Relaxed surfaces of CaNi3Zn2 (Cmmm)

Miller indices refer to the conventional cell with roughly a = 5.1 Å, b = 8.6 Å, c = 4.0 Å. A slab's termination, or an adsorbate's site, needn't be the most stable one. Unless it was free, the lattice is the bulk crystal's, which may come from another functional.

A (131) slab (10 Ca, 30 Ni and 20 Zn atoms), relaxed in r2SCAN:
60
Lattice="6.5062 0 0 -0.7216 12.7128 0 0 0 25.5616" pbc="T T F"
Zn 6.465 0.25 7.673
Ca 4.112 2.346 8.38
Ca 3.725 8.641 8.418
Zn 3.928 5.546 8.608
Zn 3.565 11.914 8.58
Ni 0.714 2.31 8.654
Ni 6.103 4.489 8.721
Ni 0.42 8.692 8.688
Ni 5.706 10.774 8.667
Ni 2.056 0.336 8.774
Ni 1.611 6.64 8.756
Zn 1.877 4.328 9.543
Zn 1.516 10.709 9.51
Ni 2.127 2.084 10.551
Ni 1.745 8.441 10.566
Ca 0 0.016 10.705
Zn -0.172 3.157 10.709
Ni 4.102 4.243 10.675
Ni 2.892 6.358 10.667
Ca 6.124 6.389 10.68
Zn -0.54 9.518 10.708
Ni 3.738 10.588 10.659
Ni 2.555 12.698 10.695
Zn 4.287 2.006 11.722
Zn 3.91 8.365 11.72
Ni 4.092 6.073 12.686
Ni 3.746 12.437 12.71
Zn 2.235 0.849 12.782
Ca 2.048 4.027 12.781
Ni 5.302 4.027 12.781
Zn 1.862 7.205 12.78
Ca 1.688 10.384 12.781
Ni 4.941 10.384 12.781
Ni 0.005 1.981 12.875
Ni -0.371 8.33 12.851
Zn -0.19 6.049 13.839
Zn -0.535 12.402 13.841
Ni 1.205 1.696 14.894
Ca 4.479 1.665 14.882
Ni -0.005 3.811 14.887
Zn 4.269 4.897 14.853
Ca 4.096 8.039 14.856
Ni 0.821 8.069 14.867
Ni -0.362 10.179 14.903
Zn 3.915 11.249 14.853
Ni 1.97 5.97 15.011
Ni 1.63 12.326 14.996
Zn 2.22 3.727 16.019
Zn 1.86 10.058 16.052
Ni 2.486 1.414 16.806
Ni 4.5 3.565 16.84
Ni 2.041 7.718 16.788
Ni 3.383 5.745 16.907
Ni 4.176 9.993 16.895
Ni 2.956 12.075 16.873
Zn 0.169 2.508 16.954
Zn -0.19 8.854 16.982
Ca -0.35 12.126 17.143
Ca -0.015 5.708 17.182
Zn 4.138 7.805 17.888

A (110) slab (4 Ca, 12 Ni and 8 Zn atoms), relaxed in r2SCAN with the first 12 atoms held:
24
Lattice="3.9592 0 0 0 4.9859 0 0 0 31.1726" pbc="T T F"
Ca 0 2.313 11.927
Zn 1.98 4.806 11.927
Ni 0 4.817 13.443
Ni 1.98 0.976 14.136
Zn 1.98 3.469 14.136
Ni 0 2.121 14.829
Zn 1.98 2.133 16.344
Ca 0 4.626 16.344
Ni 0 2.144 17.86
Zn 1.98 0.796 18.553
Ni 1.98 3.289 18.553
Ni 0 4.434 19.246
Ca 0 4.944 7.523
Zn 1.98 2.478 7.577
Ni 0 2.463 9.038
Zn 1.98 1.135 9.718
Ni 1.98 3.672 9.669
Ni 0 4.791 10.392
Ca 0 1.967 20.742
Zn 1.98 4.464 20.797
Ni 0 4.437 22.491
Ni 1.98 0.717 22.833
Zn 1.98 3.192 23.155
Ni 0 1.815 23.325

A (201) slab (10 Ca, 30 Ni and 20 Zn atoms), relaxed in r2SCAN:
60
Lattice="8.5312 0 0 0 9.4528 0 0 0 25.832" pbc="T T F"
Ni 0 9.089 7.89
Ca 4.266 1.34 8.423
Ca 0 6.16 8.4
Zn 2.181 8.415 8.538
Zn 6.351 8.415 8.538
Zn 2.05 3.712 8.565
Zn 6.481 3.712 8.565
Ni 1.343 1.326 8.761
Ni 7.188 1.326 8.761
Ni 2.934 5.969 8.829
Ni 5.597 5.969 8.829
Ni 4.266 7.792 9.624
Ni 0 3.054 9.707
Ni 2.968 0.05 10.679
Ni 5.563 0.05 10.679
Ni 1.326 4.8 10.655
Ni 7.205 4.8 10.655
Zn 2.14 2.386 10.776
Zn 6.391 2.386 10.776
Ca 4.266 4.671 10.833
Zn 2.158 7.123 10.778
Zn 6.373 7.123 10.778
Ca 0 9.391 10.767
Ni 4.266 1.66 11.846
Ni 0 6.388 11.823
Zn 2.133 0.953 12.916
Zn 6.398 0.953 12.916
Ca 0 3.315 12.902
Ni 2.915 3.311 12.932
Ni 5.616 3.311 12.932
Zn 2.133 5.68 12.916
Zn 6.398 5.68 12.916
Ni 1.351 8.048 12.9
Ca 4.266 8.044 12.93
Ni 7.18 8.048 12.9
Ni 0 0.247 13.986
Ni 4.266 4.972 14.009
Ca 0 6.689 14.999
Ca 4.266 1.968 15.065
Zn 2.108 4.237 15.054
Zn 6.424 4.237 15.054
Zn 2.125 8.973 15.056
Zn 6.406 8.973 15.056
Ni 1.298 1.857 15.153
Ni 7.234 1.857 15.153
Ni 2.939 6.559 15.177
Ni 5.592 6.559 15.177
Ni 4.266 8.305 16.125
Ni 0 3.567 16.208
Ni 1.332 5.391 17.003
Ni 7.199 5.391 17.003
Ni 2.922 0.581 17.072
Ni 5.609 0.581 17.072
Zn 2.085 2.944 17.294
Zn 6.446 2.944 17.294
Zn 2.216 7.647 17.267
Zn 6.315 7.647 17.267
Ca 0 0.567 17.41
Ca 4.266 5.199 17.432
Ni 4.266 2.271 17.942

A (221) slab (12 Ca, 36 Ni and 24 Zn atoms), relaxed in r2SCAN:
72
Lattice="9.3573 0 0 -2.4647 9.6624 0 0 0 26.5924" pbc="T T F"
Ca 6.694 9.523 7.537
Zn 5.123 5.245 8.376
Ni 2.129 8.267 8.425
Zn 6.303 0.42 8.451
Zn 0.969 2.851 8.47
Ni 3.354 3.417 8.46
Zn -0.239 7.745 8.478
Ni 5.655 2.761 8.613
Ni 4.442 7.628 8.6
Ni 7.955 2.2 8.925
Ni 6.72 7.039 8.953
Ca 2.118 5.675 9.313
Ca 3.367 0.845 9.388
Ni 6.881 4.324 9.874
Ni 5.579 9.13 10.014
Zn 0.351 1.266 10.392
Ni -0.264 3.667 10.428
Zn -0.852 6.083 10.351
Ni -1.499 8.521 10.397
Zn 4.505 3.716 10.493
Zn 3.221 8.531 10.495
Ni 2.061 3.113 10.678
Ni 0.817 7.909 10.702
Ca 6.701 1.725 11.365
Ca 5.475 6.526 11.365
Ni 0.809 5.144 11.948
Ni 2.041 0.313 11.953
Zn 3.679 2.135 12.329
Ni 3.064 4.542 12.337
Zn 7.749 4.551 12.302
Zn 2.448 6.956 12.328
Ni 1.833 9.371 12.344
Zn 6.534 9.381 12.327
Ni 4.132 8.782 12.735
Ni 5.355 3.946 12.756
Ca 0.691 2.569 13.296
Ca -0.536 7.39 13.297
Ni 4.158 6.013 13.836
Ni 5.381 1.177 13.858
Ni 7.68 0.587 14.249
Zn 2.978 0.578 14.265
Zn 7.064 3.002 14.265
Zn 1.763 5.408 14.29
Ni 6.448 5.417 14.256
Zn 5.833 7.824 14.263
Ni -0.654 4.815 14.645
Ni -1.886 9.646 14.64
Ca 4.037 3.433 15.227
Ca 2.812 8.234 15.227
Ni 8.696 2.05 15.891
Ni 7.452 6.846 15.915
Zn 6.291 1.428 16.097
Zn 5.007 6.242 16.099
Ni 1.654 1.437 16.196
Zn 1.007 3.875 16.242
Ni 0.419 6.292 16.165
Zn -0.196 8.693 16.2
Ni 3.933 0.828 16.578
Ni 2.631 5.635 16.718
Ca 6.145 9.114 17.204
Ca 7.394 4.284 17.279
Ni 2.792 2.92 17.639
Ni 1.557 7.759 17.667
Ni 5.07 2.33 17.993
Ni 3.858 7.198 17.979
Zn 0.394 2.214 18.114
Ni 6.158 6.542 18.132
Zn -0.814 7.108 18.122
Zn 3.209 9.539 18.141
Ni 7.384 1.691 18.168
Zn 4.39 4.714 18.217
Ca 2.818 0.436 19.055

A (111) slab (10 Ca, 30 Ni and 20 Zn atoms), relaxed in r2SCAN with the first 24 atoms held:
60
Lattice="6.3667 0 0 2.7442 9.2906 0 0 0 29.7609" pbc="T T F"
Ca 2.462 0.96 12.395
Zn 5.645 0.96 12.395
Ni 4.74 3.283 12.395
Zn 3.834 5.605 12.395
Ca 7.017 5.605 12.395
Ni 2.929 7.928 12.395
Ni 6.868 2.883 13.406
Ni 5.056 7.528 13.406
Zn 2.787 3.763 13.869
Zn 7.343 8.408 13.869
Ni 5.074 4.642 14.331
Ni 3.263 9.287 14.331
Zn 1.741 1.92 15.343
Ca 4.924 1.92 15.343
Ni 7.202 4.243 15.343
Ca 3.113 6.565 15.343
Zn 6.296 6.565 15.343
Ni 5.391 8.888 15.343
Ni 2.963 3.843 16.355
Ni 7.518 8.488 16.355
Zn 0.694 0.077 16.817
Zn 5.25 4.723 16.817
Ni 2.981 0.957 17.28
Ni 7.536 5.602 17.28
Ni 6.451 5.46 7.755
Zn 2.341 6.501 7.953
Zn 4.248 2.095 8.091
Ni 6.439 3.02 8.503
Ni 4.607 7.145 8.614
Ca 0.056 0.077 9.176
Zn 5.918 9.262 9.314
Ni 2.226 2.265 9.463
Zn 1.45 4.673 9.531
Ni 6.817 6.981 9.454
Ca 4.53 4.632 9.585
Ni 2.658 6.702 10.388
Ni 4.373 1.818 10.479
Zn 6.663 2.763 10.908
Zn 4.93 7.5 10.962
Ni 7.249 8.388 11.292
Ni 2.588 3.614 11.414
Ni 5.09 0.54 18.311
Ca 1.049 2.893 18.287
Zn 4.188 2.884 18.284
Ni 3.311 5.219 18.296
Zn 2.415 7.533 18.333
Ca 5.564 7.505 18.332
Ni 0.864 0.181 19.29
Ni 5.362 4.725 19.39
Zn 7.667 5.665 19.648
Zn 3.184 1.056 19.782
Ni 5.534 2.014 20.135
Ni 3.573 6.436 20.395
Ni 1.25 1.572 21.09
Ni 5.844 6.23 21.14
Zn 4.751 8.413 21.192
Zn 6.736 3.842 21.319
Ca 7.999 8.633 21.33
Ca 3.544 3.711 21.425
Ni 8.087 5.851 21.884

A (131) slab (5 Ca, 15 Ni and 10 Zn atoms), relaxed in r2SCAN with the first 12 atoms held:
30
Lattice="6.3667 0 0 0.3687 6.4957 0 0 0 24.5693" pbc="T T F"
Ni 4.423 2.162 10.611
Ca 0 0 10.672
Zn 3.183 0 10.672
Ni 0.184 3.248 10.672
Ni 2.312 4.334 10.734
Zn 4.599 4.385 11.727
Ni 0.519 4.435 12.719
Ni 4.406 0.111 12.843
Ca 2.462 2.273 12.781
Zn 5.645 2.273 12.781
Ni 2.646 5.521 12.781
Zn 0.325 0.162 13.835
Zn 6.448 6.448 7.642
Ca 4.263 4.195 8.411
Zn 1.047 4.241 8.589
Ni 2.269 6.351 8.626
Ni 4.107 0.859 8.65
Ni 6.178 2.05 8.753
Zn 2.15 2.128 9.531
Ni 2.565 0.204 14.888
Ni 4.742 1.279 14.889
Zn 1.725 4.543 14.852
Ca 4.955 4.565 14.888
Ni 0.51 2.331 14.982
Zn 2.785 2.422 16.012
Ni 5.114 2.54 16.797
Ni 3.031 4.707 16.847
Ni 0.856 3.621 16.873
Zn 3.866 0.307 16.961
Ca 0.619 0.315 17.119

A (331) slab (16 Ca, 48 Ni and 32 Zn atoms), relaxed in r2SCAN:
96
Lattice="9.9718 0 0 2.3128 12.6722 0 0 0 26.06" pbc="T T F"
Zn 7.086 12.173 7.608
Zn 3.5 7.819 8.114
Zn 8.501 7.862 8.124
Ca 7.478 1.307 8.194
Ca 2.328 1.45 8.236
Ni 6.035 7.781 8.367
Ni 11.023 7.759 8.389
Ni 7.115 9.875 8.444
Ni 4.815 5.744 8.513
Ni 9.8 5.73 8.49
Ni 2.162 9.818 8.516
Zn 4.789 3.372 8.86
Zn 9.763 3.352 8.902
Ni 4.77 9.554 9.305
Ni 9.813 9.533 9.38
Ni 4.862 1.016 9.525
Ca 2.329 5.285 9.53
Ca 7.319 5.284 9.511
Zn 3.464 11.609 9.483
Ni 5.959 11.589 9.611
Zn 8.506 11.553 9.575
Ni 9.827 1.004 9.727
Ni 11.023 11.576 9.659
Zn 4.822 7.226 10.355
Zn 9.799 7.2 10.355
Ni 2.488 0.546 10.893
Ni 7.491 0.542 10.895
Ni 3.651 2.622 10.918
Zn 6.157 2.634 10.91
Ni 4.803 4.758 10.917
Ni 9.774 4.763 10.917
Ni 8.626 2.639 10.96
Zn 1.173 2.665 10.96
Ca 2.32 8.956 10.978
Ca 7.294 8.958 10.96
Zn 4.793 10.796 11.608
Zn 9.809 10.796 11.634
Ca 4.975 0.008 12.323
Ni 2.555 4.233 12.282
Ni 7.486 4.245 12.285
Zn 1.16 6.311 12.341
Zn 6.139 6.309 12.349
Ni 3.663 6.317 12.36
Ni 8.638 6.313 12.361
Ni 9.782 8.427 12.441
Ca 2.318 12.66 12.366
Ni 4.808 8.424 12.463
Zn 2.507 1.855 13.031
Zn 7.465 1.856 13.029
Ni 2.503 7.956 13.619
Ni 7.476 7.959 13.597
Ca 4.997 3.703 13.737
Ca 9.967 3.723 13.694
Ni 3.646 10.07 13.699
Zn 6.146 10.074 13.711
Ni 8.621 10.066 13.701
Zn 11.125 10.072 13.719
Ni 4.799 12.138 13.775
Ni 9.73 12.15 13.778
Zn 2.475 5.587 14.426
Zn 7.492 5.587 14.452
Zn 8.799 1.045 15.1
Ni 1.345 1.072 15.1
Ni 6.321 1.089 15.142
Ca 4.991 7.425 15.1
Ca 9.965 7.427 15.082
Ni 2.51 11.62 15.143
Ni 7.481 11.626 15.143
Zn 3.815 1.076 15.15
Ni 2.48 3.169 15.165
Ni 7.484 3.165 15.167
Zn 2.485 9.184 15.705
Zn 7.462 9.157 15.705
Ni 10.116 2.706 16.333
Ni 1.261 4.807 16.401
Ni 6.326 4.794 16.449
Ni 5.109 2.695 16.535
Zn 3.778 4.83 16.485
Ca 4.966 11.099 16.549
Ca 9.955 11.098 16.53
Zn 8.821 4.774 16.577
Ni 2.472 6.851 16.68
Ni 7.515 6.829 16.755
Zn 5.183 0.339 17.201
Zn 0.208 0.359 17.158
Ni 10.123 6.566 17.544
Ni 7.47 10.639 17.547
Ni 5.17 6.508 17.616
Ni 2.485 10.653 17.57
Ni 6.25 8.602 17.693
Ni 11.234 8.625 17.671
Ca 7.644 2.261 17.824
Ca 2.493 2.404 17.866
Zn 3.784 8.521 17.936
Zn 8.785 8.564 17.946
Zn 5.199 4.21 18.452

A (001) slab (4 Ca, 12 Ni and 8 Zn atoms), relaxed in r2SCAN with the first 12 atoms held:
24
Lattice="4.9859 0 0 -2.3128 4.417 0 0 0 28.8771" pbc="T T F"
Ca 0 0 11.469
Ni 2.482 1.516 11.469
Ni 0.191 2.902 11.469
Zn 2.493 0 13.449
Zn -1.156 2.209 13.449
Ni 1.337 2.209 13.449
Ca 0 0 15.428
Ni 2.482 1.516 15.428
Ni 0.191 2.902 15.428
Zn 2.493 0 17.408
Zn -1.156 2.209 17.408
Ni 1.337 2.209 17.408
Ca 0 0 7.271
Ni 2.45 1.535 7.595
Ni 0.223 2.882 7.595
Zn 2.493 0 9.483
Zn -1.156 2.209 9.483
Ni 1.337 2.209 9.504
Ca 0 0 19.422
Ni 2.489 1.511 19.378
Ni 0.184 2.906 19.378
Zn 2.493 0 21.337
Zn -1.156 2.209 21.337
Ni 1.337 2.209 21.274

A (041) slab (12 Ca, 36 Ni and 24 Zn atoms), relaxed in r2SCAN:
72
Lattice="9.3573 0 0 2.8486 9.9251 0 0 0 26.2861" pbc="T T F"
Ca 2.994 9.891 7.547
Ni 4.604 1.336 8.411
Ni 6.075 6.345 8.402
Zn 7.039 2.004 8.466
Zn 7.803 4.472 8.484
Zn 8.541 6.949 8.48
Zn 9.2 9.456 8.461
Ni 2.306 1.887 8.559
Ni 3.823 7.103 8.557
Ni 9.364 2.602 8.843
Ni 10.849 7.719 8.838
Ca 4.655 4.044 9.115
Ca 6.179 8.966 9.293
Ni 8.08 0.373 9.995
Ni 9.475 5.333 10.073
Zn 1.761 3.54 10.285
Zn 2.465 5.992 10.284
Ni 7.187 5.994 10.347
Zn 1.067 1.023 10.387
Ni 5.757 1.034 10.356
Zn 3.214 8.495 10.386
Ni 3.457 1.731 10.568
Ni 4.865 6.627 10.568
Ca 8.104 3.037 11.281
Ca 9.545 8.013 11.282
Ni 3.453 4.381 11.903
Ni 4.865 9.345 12
Zn 4.402 0.083 12.187
Ni 9.061 0.088 12.211
Zn 5.117 2.574 12.181
Zn 5.832 5.031 12.177
Ni 10.526 5.034 12.213
Zn 6.545 7.514 12.184
Ni 8.254 5.686 12.436
Ni 6.803 0.736 12.456
Ca 2.122 2.108 13.144
Ca 3.538 7.011 13.142
Ni 8.215 8.382 13.83
Ni 6.764 3.432 13.85
Zn 8.473 1.605 14.103
Ni 4.491 4.084 14.073
Zn 9.185 4.087 14.11
Zn 9.901 6.545 14.105
Ni 5.957 9.03 14.075
Zn 10.616 9.035 14.099
Ni 3.644 9.698 14.286
Ni 2.207 4.737 14.383
Ca 5.473 1.105 15.004
Ca 6.913 6.081 15.005
Ni 0.795 2.491 15.718
Ni 2.203 7.388 15.718
Zn 2.446 0.623 15.9
Ni 7.831 3.124 15.939
Zn 4.593 8.095 15.899
Ni 9.26 8.084 15.93
Zn 3.195 3.127 16.002
Zn 3.899 5.578 16.001
Ni 5.543 3.785 16.213
Ni 6.937 8.746 16.291
Ca 8.839 0.153 16.993
Ca 10.363 5.075 17.171
Ni 4.169 1.399 17.448
Ni 5.654 6.516 17.443
Ni 1.838 2.015 17.729
Ni 3.354 7.232 17.728
Zn 6.477 2.169 17.806
Zn 7.214 4.646 17.802
Zn 7.979 7.114 17.82
Zn 8.666 9.587 17.826
Ni 8.943 2.773 17.884
Ni 10.414 7.782 17.875
Ca 5.515 9.152 18.739

A (151) slab (14 Ca, 42 Ni and 28 Zn atoms), relaxed in r2SCAN:
84
Lattice="9.3573 0 0 3.852 12.4292 0 0 0 25.5157" pbc="T T F"
Zn 4.758 11.863 7.57
Ni 12.344 10.221 8.016
Ca 7.233 0.349 8.124
Ni 10.374 3.904 8.091
Ca 9.215 6.484 8.16
Zn 3.463 3.492 8.274
Zn 5.457 9.565 8.323
Ni 8.152 3.311 8.416
Ni 10.116 9.53 8.383
Ni 5.784 2.92 8.823
Ni 7.783 9.032 8.839
Zn 4.214 1.078 9.022
Zn 6.146 7.237 9.063
Ni 6.421 11.607 9.355
Ni 4.511 5.329 9.481
Ca 3.11 7.887 9.62
Ca 1.204 1.743 9.705
Zn 6.883 4.911 9.709
Zn 8.786 11.12 9.658
Ni 2.189 4.887 9.79
Ni 4.124 11.119 9.772
Ni 9.231 4.365 10.198
Ni 11.167 10.586 10.156
Zn 7.559 2.493 10.535
Zn 9.523 8.708 10.524
Ni 5.932 0.662 10.78
Ni 7.879 6.894 10.773
Ni 3.623 0.149 11.246
Zn 8.303 0.145 11.257
Ca 4.574 3.229 11.295
Ni 5.561 6.362 11.294
Zn 10.237 6.354 11.258
Ca 6.51 9.449 11.279
Ni 3.284 5.812 11.677
Ni 5.207 12.018 11.676
Zn 1.572 3.987 12.006
Zn 3.493 10.193 11.968
Ni 9.254 2.192 12.337
Ni 11.184 8.38 12.316
Ca 9.862 10.935 12.748
Zn 2.291 1.623 12.758
Ni 6.97 1.623 12.758
Ca 7.93 4.741 12.767
Zn 4.217 7.838 12.758
Ni 8.896 7.838 12.758
Ni 4.686 1.054 13.179
Ni 6.608 7.296 13.199
Zn 4.941 5.483 13.548
Zn 6.863 11.688 13.51
Ni 3.228 3.658 13.84
Ni 5.151 9.864 13.839
Ca 0.008 0.017 14.221
Ca 11.282 6.227 14.237
Ni 12.231 9.314 14.222
Ni 0.96 3.097 14.27
Zn 5.637 3.101 14.259
Zn 7.555 9.322 14.258
Ni 8.008 2.585 14.736
Ni 9.913 8.781 14.742
Zn 6.381 0.753 14.98
Zn 8.269 6.968 14.992
Ni 8.561 11.311 15.318
Ni 6.625 5.089 15.36
Ni 4.311 4.557 15.744
Ni 6.245 10.789 15.726
Ca 3.378 1.503 15.811
Zn 10.909 10.765 15.807
Zn 9.006 4.556 15.857
Ca 5.325 7.789 15.896
Ni 3.923 10.347 16.035
Ni 2.014 4.069 16.161
Zn 9.726 2.169 16.494
Zn 11.646 8.439 16.453
Ni 8.156 0.327 16.692
Ni 10.009 6.644 16.677
Ni 7.676 6.146 17.133
Ni 9.64 12.365 17.1
Zn 2.978 6.111 17.193
Zn 4.971 12.184 17.241
Ca 6.707 2.897 17.392
Ca 8.577 9.192 17.356
Ni 7.418 11.771 17.425
Ni 5.448 5.455 17.5
Zn 3.677 3.813 17.946

A (130) slab (10 Ca, 30 Ni and 20 Zn atoms), relaxed in r2SCAN:
60
Lattice="7.9184 0 0 0 8.8414 0 0 0 27.4744" pbc="T T F"
Zn 1.98 6.609 7.663
Ni 5.939 2.263 7.779
Zn 5.939 4.574 8.567
Ca 4.051 8.795 8.643
Ca 7.826 8.795 8.643
Zn 1.98 4.34 8.758
Ni 4.016 3.039 8.866
Ni 7.861 3.039 8.866
Ni 0.045 5.813 8.988
Ni 3.914 5.813 8.988
Zn 1.98 2.148 9.945
Ni 1.98 6.579 10.05
Ni 5.939 6.595 9.969
Zn 5.939 2.155 10.075
Ni 3.974 7.265 11.125
Ni 7.904 7.265 11.125
Zn 5.939 8.737 11.237
Zn 1.98 8.751 11.195
Ni 0.018 1.395 11.258
Ni 3.941 1.395 11.258
Ca 3.962 4.315 11.297
Ca 7.916 4.315 11.297
Ni 5.939 2.037 12.513
Ni 1.98 2.051 12.498
Zn 1.98 6.514 12.491
Zn 5.939 6.489 12.475
Ni 0.004 2.685 13.658
Ni 3.956 2.685 13.658
Zn 1.98 4.217 13.741
Zn 5.939 4.218 13.733
Ca 0 8.638 13.737
Ca 3.959 8.638 13.737
Ni 3.963 5.75 13.816
Ni 7.915 5.75 13.816
Zn 1.98 1.946 15
Zn 5.939 1.921 14.984
Ni 1.98 6.398 14.961
Ni 5.939 6.384 14.977
Ca 0.003 4.12 16.177
Ca 3.956 4.12 16.177
Ni 3.977 7.04 16.217
Ni 7.9 7.04 16.217
Zn 1.98 8.54 16.237
Ni 0.015 1.17 16.35
Ni 3.944 1.17 16.35
Zn 5.939 8.525 16.279
Ni 5.939 1.856 17.424
Zn 1.98 6.28 17.399
Ni 1.98 1.84 17.505
Zn 5.939 6.287 17.529
Ni 4.005 2.622 18.487
Ni 7.873 2.622 18.487
Ni 0.057 5.396 18.609
Ni 3.902 5.396 18.609
Zn 5.939 4.095 18.717
Ca 0.092 8.482 18.832
Ca 3.867 8.482 18.832
Zn 1.98 3.862 18.908
Ni 1.98 6.172 19.695
Zn 5.939 1.827 19.811

A (221) slab (6 Ca, 18 Ni and 12 Zn atoms), relaxed in r2SCAN with the first 14 atoms held:
36
Lattice="4.9859 0 0 2.3128 9.067 0 0 0 25.9872" pbc="T T F"
Ni 2.482 2.719 10.762
Ca 4.986 6.915 11.367
Ni 5.177 2.044 11.973
Ni 1.337 4.111 12.332
Zn 3.829 4.111 12.332
Zn 2.493 8.644 12.332
Ni 2.482 6.177 12.691
Ca 2.673 1.306 13.296
Ni 5.177 5.502 13.901
Zn 5.166 3.035 14.261
Zn 3.829 7.568 14.261
Ni 6.322 7.568 14.261
Ni 0.169 0.568 14.62
Ca 2.673 4.763 15.225
Ca 2.408 8.88 7.556
Ni 2.486 4.109 8.392
Zn 6.118 6.215 8.409
Zn 2.475 1.685 8.483
Ni 3.659 6.205 8.579
Ni 4.837 8.267 8.891
Ca 4.994 3.466 9.386
Ni 2.496 7.653 10.025
Ni 1.33 0.651 10.379
Zn 3.847 0.656 10.389
Zn 2.491 5.209 10.464
Ni 5.176 8.912 15.905
Ni 3.97 1.971 16.122
Zn 5.151 6.409 16.118
Zn 1.48 1.945 16.22
Ni 5.157 3.953 16.701
Ca 2.671 8.216 17.249
Ni 2.856 3.447 17.585
Ni 3.941 5.527 17.981
Zn 2.958 0.975 18.096
Ni 5.168 7.6 18.14
Zn 1.487 5.421 18.19
